Relaxed surfaces of ZrLi2Mg3Ca6S12 (C2/m)

Miller indices refer to the conventional cell with roughly a = 6.7 Å, b = 11.6 Å, c = 13.3 Å, beta = 109.5°. A slab's termination, or an adsorbate's site, needn't be the most stable one. Unless it was free, the lattice is the bulk crystal's, which may come from another functional.

A (10-2) slab (24 Ca, 8 Li, 12 Mg, 48 S and 4 Zr atoms), relaxed in r2SCAN:
96
Lattice="11.6127 0 0 0 15.429 0 0 0 23.4928" pbc="T T F"
S 3.996 0.133 7.504
S 7.616 0.133 7.504
S 4.008 3.732 7.537
S 7.604 3.732 7.537
S 0 3.885 7.508
S 0 11.445 7.523
Ca 1.921 5.817 7.618
Ca 9.692 5.817 7.618
S 3.87 11.439 7.58
S 7.743 11.439 7.58
Ca 1.972 13.513 7.597
Ca 9.64 13.513 7.597
Ca 5.806 5.87 7.672
S 0 7.875 7.7
S 3.862 7.867 7.689
S 7.751 7.867 7.689
Ca 5.806 13.476 7.708
S 0 0.025 7.76
Li 1.8 2.033 7.798
Li 9.813 2.033 7.798
Zr 5.806 1.85 7.872
Mg 1.925 9.64 7.875
Mg 5.806 9.632 7.901
Mg 9.688 9.64 7.875
Zr 0 0.004 10.291
S 1.867 1.806 10.336
S 9.746 1.806 10.336
S 5.806 1.866 10.296
Ca 0 3.893 10.267
Ca 3.827 3.882 10.33
Ca 7.785 3.882 10.33
Mg 0 7.701 10.338
Mg 3.882 7.705 10.346
Mg 7.731 7.705 10.346
Ca 0 11.572 10.324
Li 3.824 15.373 10.308
Li 7.789 15.373 10.308
S 1.949 5.916 10.418
S 9.664 5.916 10.418
S 1.932 9.549 10.397
S 5.806 9.526 10.403
S 9.68 9.549 10.397
Ca 3.86 11.592 10.385
Ca 7.752 11.592 10.385
S 1.866 13.621 10.352
S 9.746 13.621 10.352
S 5.806 5.895 10.456
S 5.806 13.562 10.532
S 0 7.592 13.037
S 0 15.354 12.961
Ca 1.946 1.895 13.108
Ca 9.667 1.895 13.108
S 3.874 3.938 13.096
S 7.739 3.938 13.096
S 0 3.961 13.09
Mg 1.924 5.782 13.146
Mg 9.688 5.782 13.146
S 3.858 7.571 13.075
S 7.755 7.571 13.075
S 3.94 15.295 13.141
S 7.673 15.295 13.141
Ca 5.806 1.915 13.169
Mg 5.806 5.786 13.155
Ca 1.979 9.605 13.163
Ca 5.806 9.594 13.226
Ca 9.634 9.605 13.163
S 0 11.621 13.197
S 3.94 11.681 13.157
S 7.673 11.681 13.157
Li 1.983 13.543 13.184
Zr 5.806 13.483 13.202
Li 9.63 13.543 13.184
Mg 3.881 3.846 15.618
Mg 7.731 3.846 15.618
Mg 0 3.854 15.592
Zr 0 11.637 15.621
Li 4.006 11.454 15.695
Li 7.606 11.454 15.695
S 5.806 13.462 15.733
Ca 0 0.011 15.785
S 1.944 5.62 15.804
S 5.806 5.612 15.793
S 9.668 5.62 15.804
Ca 0 7.617 15.821
S 1.936 2.048 15.912
S 9.676 2.048 15.912
Ca 3.885 7.67 15.875
Ca 7.727 7.67 15.875
Ca 3.834 15.403 15.896
Ca 7.778 15.403 15.896
S 5.806 2.042 15.97
S 5.806 9.602 15.984
S 1.798 9.755 15.956
S 9.814 9.755 15.956
S 1.81 13.354 15.989
S 9.803 13.354 15.989

A (132) slab (24 Ca, 8 Li, 12 Mg, 48 S and 4 Zr atoms), relaxed in r2SCAN:
96
Lattice="11.6116 0 0 3.8684 15.4283 0 0 0 23.4947" pbc="T T F"
S 5.805 2.051 7.522
S 9.676 9.599 7.51
S 5.668 9.754 7.538
S 13.682 9.754 7.538
S 5.681 13.351 7.507
S 13.668 13.35 7.508
S 1.936 2.048 7.581
S 9.675 2.039 7.582
Ca 7.755 7.668 7.618
Ca 11.596 7.667 7.618
Ca 7.702 15.402 7.597
Ca 11.646 15.4 7.598
Ca 11.612 0.007 7.708
S 1.93 5.619 7.688
S 5.811 5.624 7.698
S 9.672 5.606 7.69
Ca 3.869 7.619 7.671
Li 7.874 11.455 7.804
Li 11.474 11.455 7.804
S 9.673 13.463 7.761
Mg 3.875 3.845 7.873
Mg 7.74 3.845 7.875
Mg 11.606 3.854 7.903
Zr 3.869 11.636 7.874
Ca 5.805 1.918 10.323
Mg 1.923 5.781 10.347
Mg 9.687 5.775 10.331
Ca 5.848 9.601 10.331
Ca 9.675 9.594 10.269
Ca 13.502 9.604 10.331
S 3.87 11.617 10.298
S 7.807 11.681 10.338
S 11.542 11.683 10.337
Li 5.849 13.544 10.311
Zr 9.673 13.483 10.293
Li 13.5 13.544 10.31
Ca 1.945 1.895 10.384
Ca 9.665 1.892 10.385
S 3.873 3.944 10.395
S 7.737 3.939 10.397
S 11.611 3.956 10.405
Mg 5.805 5.792 10.354
S 3.865 7.587 10.449
S 7.735 7.571 10.418
S 11.619 7.573 10.425
S 7.808 15.296 10.353
S 11.538 15.296 10.353
S 3.869 15.351 10.532
S 5.809 5.899 13.045
S 9.673 13.563 12.963
S 1.94 5.916 13.076
S 9.667 5.913 13.07
Mg 3.87 7.695 13.14
Mg 7.752 7.705 13.148
S 5.801 9.542 13.1
S 9.675 9.531 13.09
S 13.549 9.547 13.098
Ca 7.729 11.591 13.11
Ca 11.621 11.594 13.109
S 5.735 13.618 13.142
S 13.616 13.619 13.141
Zr 0.001 0.003 13.202
S 1.868 1.805 13.156
S 9.744 1.803 13.157
S 5.804 1.869 13.197
Ca 3.826 3.886 13.164
Ca 7.785 3.882 13.163
Ca 11.611 3.892 13.226
Mg 11.599 7.711 13.164
Ca 3.869 11.568 13.172
Li 7.694 15.371 13.183
Li 11.654 15.371 13.184
Zr 5.805 1.851 15.621
Mg 5.799 9.641 15.622
Mg 9.68 9.632 15.591
Mg 13.546 9.641 15.62
S 11.613 0.023 15.734
Li 1.801 2.032 15.691
Li 9.812 2.031 15.691
Ca 5.806 5.868 15.824
S 3.863 7.862 15.796
S 7.744 7.867 15.806
S 11.614 7.88 15.805
Ca 9.674 13.479 15.786
Ca 1.919 5.818 15.877
Ca 9.69 5.819 15.876
S 7.739 11.438 15.914
S 11.611 11.447 15.912
Ca 5.841 13.512 15.898
Ca 13.509 13.514 15.897
S 3.994 0.135 15.988
S 7.618 0.136 15.987
S 4.007 3.732 15.957
S 7.604 3.733 15.957
S 11.61 3.887 15.985
S 3.869 11.435 15.972
